Relaxed crystal structures

YCuFeO4 (P2/m), relaxed in r2SCAN+U:
{"group": "P2/m", "cell": {"a": 6.106, "b": 3.53, "c": 8.255, "beta": 103.93}, "sites": [["Y", "1a", 0, 0, 0], ["Y", "1e", 0.5, 0.5, 0], ["Fe", "2m", 0.2099, 0, 0.6322], ["Cu", "2n", 0.7157, 0.5, 0.639], ["O", "2m", 0.2953, 0, 0.8712], ["O", "2n", 0.7894, 0.5, 0.875], ["O", "2m", 0.1113, 0, 0.3779], ["O", "2n", 0.6495, 0.5, 0.392]]}

YCuMnO4 (P2/m), relaxed in r2SCAN+U:
{"group": "P2/m", "cell": {"a": 6.229, "b": 3.551, "c": 8.052, "beta": 105.13}, "sites": [["Y", "1a", 0, 0, 0], ["Y", "1e", 0.5, 0.5, 0], ["Mn", "2m", 0.2093, 0, 0.6279], ["Cu", "2n", 0.7038, 0.5, 0.637], ["O", "2m", 0.2916, 0, 0.8682], ["O", "2n", 0.7884, 0.5, 0.8786], ["O", "2m", 0.1113, 0, 0.3827], ["O", "2n", 0.6346, 0.5, 0.3847]]}

Cu3PdO4 (Pmmm), relaxed in r2SCAN+U:
{"group": "Pmmm", "cell": {"a": 2.927, "b": 5.932, "c": 5.194}, "sites": [["Cu", "2m", 0, 0.2444, 0], ["Cu", "1d", 0.5, 0, 0.5], ["Pd", "1h", 0.5, 0.5, 0.5], ["O", "4v", 0.5, 0.2416, 0.2461]]}

Y2CuMnO5 (Pmn21), relaxed in r2SCAN+U:
{"group": "Pmn2_1", "cell": {"a": 3.54, "b": 11.376, "c": 6.148}, "sites": [["Mn", "2a", 0, 1.0005, 0], ["Cu", "2a", 0, 0.5062, 0.6673], ["Y", "2a", 0, 0.2355, 0.3333], ["Y", "2a", 0, 0.734, 0.3312], ["O", "2a", 0, 0.0196, 0.3268], ["O", "2a", 0, 0.1649, 0.9796], ["O", "2a", 0, 0.837, 0.0213], ["O", "2a", 0, 0.3463, 0.6553], ["O", "2a", 0, 0.6666, 0.6768]]}

Y2CuFeO5 (Pmn21), relaxed in r2SCAN+U:
{"group": "Pmn2_1", "cell": {"a": 3.524, "b": 11.55, "c": 6.099}, "sites": [["Fe", "2a", 0, 0.0009, 0], ["Cu", "2a", 0, 0.5051, 0.6646], ["Y", "2a", 0, 0.2405, 0.3314], ["Y", "2a", 0, 0.7338, 0.3288], ["O", "2a", 0, 0.0154, 0.3266], ["O", "2a", 0, 0.167, 0.981], ["O", "2a", 0, 0.8346, 0.0144], ["O", "2a", 0, 0.3474, 0.6541], ["O", "2a", 0, 0.663, 0.6736]]}

Y2CuFeO5 (Pmn21), relaxed in HSE06:
{"group": "Pmn2_1", "cell": {"a": 3.523, "b": 11.515, "c": 6.094}, "sites": [["Fe", "2a", 0, 0.0007, 0], ["Cu", "2a", 0, 0.5045, 0.6638], ["Y", "2a", 0, 0.2418, 0.3306], ["Y", "2a", 0, 0.736, 0.3283], ["O", "2a", 0, 0.0137, 0.3265], ["O", "2a", 0, 0.1665, 0.9824], ["O", "2a", 0, 0.8345, 0.0111], ["O", "2a", 0, 0.3467, 0.6555], ["O", "2a", 0, 0.6625, 0.6711]]}

Cu3PdO4 (Fmmm), relaxed in r2SCAN+U:
{"group": "Fmmm", "cell": {"a": 5.823, "b": 5.93, "c": 10.411}, "sites": [["Cu", "8f", 0.25, 0.25, 0.25], ["Cu", "4a", 0, 0, 0], ["Pd", "4b", 0, 0, 0.5], ["O", "16m", 0, 0.2438, 0.1271]]}

Y2CuFeO5 (P31m), relaxed in r2SCAN+U:
{"group": "P31m", "cell": {"a": 6.091, "c": 11.56}, "sites": [["Fe", "3c", 0.3324, 0, 0], ["Cu", "3c", 0.6624, 0, 0.5012], ["Y", "1a", 0, 0, 0.2378], ["Y", "2b", "1/3", "2/3", 0.2636], ["Y", "1a", 0, 0, 0.7261], ["Y", "2b", "1/3", "2/3", 0.7589], ["O", "1a", 0, 0, 0.0218], ["O", "2b", "1/3", "2/3", 0.9866], ["O", "3c", 0.3511, 0, 0.1664], ["O", "3c", 0.3115, 0, 0.8343], ["O", "3c", 0.6785, 0, 0.3435], ["O", "3c", 0.6512, 0, 0.6588]]}

Y2CuFeO5 (Pnma), relaxed in r2SCAN+U:
{"group": "Pnma", "cell": {"a": 23.098, "b": 3.522, "c": 6.088}, "sites": [["Fe", "4c", 0.2507, 0.25, 0.5873], ["Cu", "4c", 0.5032, 0.25, 0.2189], ["Y", "4c", 0.3687, 0.25, 0.9201], ["Y", "4c", 0.1151, 0.25, 0.9169], ["O", "4c", 0.2588, 0.25, 0.9141], ["O", "4c", 0.3338, 0.25, 0.5658], ["O", "4c", 0.1677, 0.25, 0.6073], ["O", "4c", 0.4243, 0.25, 0.238], ["O", "4c", 0.0822, 0.25, 0.2657]]}
